Relaxed crystal structures

Pr2SnS5 (Pbam), relaxed in PBE:
{"group": "Pbam", "cell": {"a": 7.932, "b": 11.433, "c": 3.987}, "sites": [["Pr", "4g", 0.0581, 0.329, 0], ["Sn", "2b", 0, 0, 0.5], ["S", "2d", 0, 0.5, 0.5], ["S", "4g", 0.1821, 0.0791, 0], ["S", "4h", 0.1557, 0.8007, 0.5]]}

LiPrPtSn (F-43m), relaxed in PBE:
{"group": "F-43m", "cell": {"a": 6.915}, "sites": [["Pr", "4b", 0.5, 0.5, 0.5], ["Sn", "4a", 0, 0, 0], ["Pt", "4c", 0.25, 0.25, 0.25], ["Li", "4d", 0.75, 0.75, 0.75]]}

Ti2RuIr2Sn2 (R3m), relaxed in PBE:
{"group": "R3m", "cell": {"a": 4.437, "c": 21.502}, "sites": [["Sn", "3a", 0, 0, -0.002], ["Ir", "3a", 0, 0, 0.1276], ["Ti", "3a", 0, 0, 0.2515], ["Ru", "3a", 0, 0, 0.379], ["Sn", "3a", 0, 0, 0.5081], ["Ir", "3a", 0, 0, 0.6318], ["Ti", "3a", 0, 0, 0.7578]]}

Zr2RuIr2Sn2 (P-4m2), relaxed in PBE:
{"group": "P-4m2", "cell": {"a": 4.545, "c": 6.48}, "sites": [["Ir", "1a", 0, 0, 0], ["Ir", "1c", 0.5, 0.5, 0.5], ["Ru", "1b", 0.5, 0.5, 0], ["Sn", "2g", 0, 0.5, 0.2624], ["Zr", "2g", 0, 0.5, 0.7416]]}
